Relaxed crystal structures

CsHg5Cl11 (C2/m), relaxed in PBE:
{"group": "C2/m", "cell": {"a": 12.059, "b": 15.633, "c": 7.166, "beta": 118.49}, "sites": [["Cs", "2a", 0, 0, 0], ["Hg", "2b", 0, 0.5, 0], ["Hg", "8j", 0.1837, 0.1551, 0.6636], ["Cl", "2c", 0, 0, 0.5], ["Cl", "4i", 0.3688, 0, 0.6339], ["Cl", "8j", 0.0853, 0.2042, 0.3144], ["Cl", "8j", 0.2108, 0.3762, 0.9764]]}

CsSbCl6 (R-3), relaxed in PBE:
{"group": "R-3", "cell": {"a": 10.277, "c": 9.124}, "sites": [["Cs", "3b", 0, 0, 0.5], ["Sb", "3a", 0, 0, 0], ["Cl", "18f", 0.1562, 0.2131, 0.1548]]}

CsAuCl4 (I4/mcm), relaxed in PBE:
{"group": "I4/mcm", "cell": {"a": 8.102, "c": 13.936}, "sites": [["Cs", "4a", 0, 0, 0.25], ["Au", "4d", 0, 0.5, 0], ["Cl", "16l", 0.1438, 0.6438, 0.1167]]}

Cs3Rh2Cl9 (R3m), relaxed in PBE:
{"group": "R3m", "cell": {"a": 7.352, "c": 28.291}, "sites": [["Cs", "3a", 0, 0, 0.998], ["Cs", "3a", 0, 0, 0.2444], ["Cs", "3a", 0, 0, 0.7893], ["Rh", "3a", 0, 0, 0.4016], ["Rh", "3a", 0, 0, 0.5119], ["Cl", "9b", 0.1501, 0.8499, 0.3546], ["Cl", "9b", 0.8556, 0.1444, 0.4568], ["Cl", "9b", 0.1524, 0.8476, 0.5578]]}

CsICl4 (I4/mcm), relaxed in PBE:
{"group": "I4/mcm", "cell": {"a": 8.248, "c": 14.534}, "sites": [["Cs", "4a", 0, 0, 0.25], ["I", "4d", 0, 0.5, 0], ["Cl", "16l", 0.155, 0.655, 0.1226]]}

Cs2PtCl6 (Fm-3m), relaxed in PBE:
{"group": "Fm-3m", "cell": {"a": 10.593}, "sites": [["Cs", "8c", 0.25, 0.25, 0.25], ["Pt", "4a", 0, 0, 0], ["Cl", "24e", 0.2222, 0, 0]]}

Cs2PtBr2Cl4 (I4/mmm), relaxed in PBE:
{"group": "I4/mmm", "cell": {"a": 7.702, "c": 10.471}, "sites": [["Cs", "4d", 0, 0.5, 0.25], ["Pt", "2a", 0, 0, 0], ["Cl", "8h", 0.2161, 0.2161, 0], ["Br", "4e", 0, 0, 0.2395]]}

CsSnCl3 (Pm-3m), relaxed in PBE:
{"group": "Pm-3m", "cell": {"a": 5.631}, "sites": [["Cs", "1a", 0, 0, 0], ["Sn", "1b", 0.5, 0.5, 0.5], ["Cl", "3c", 0, 0.5, 0.5]]}
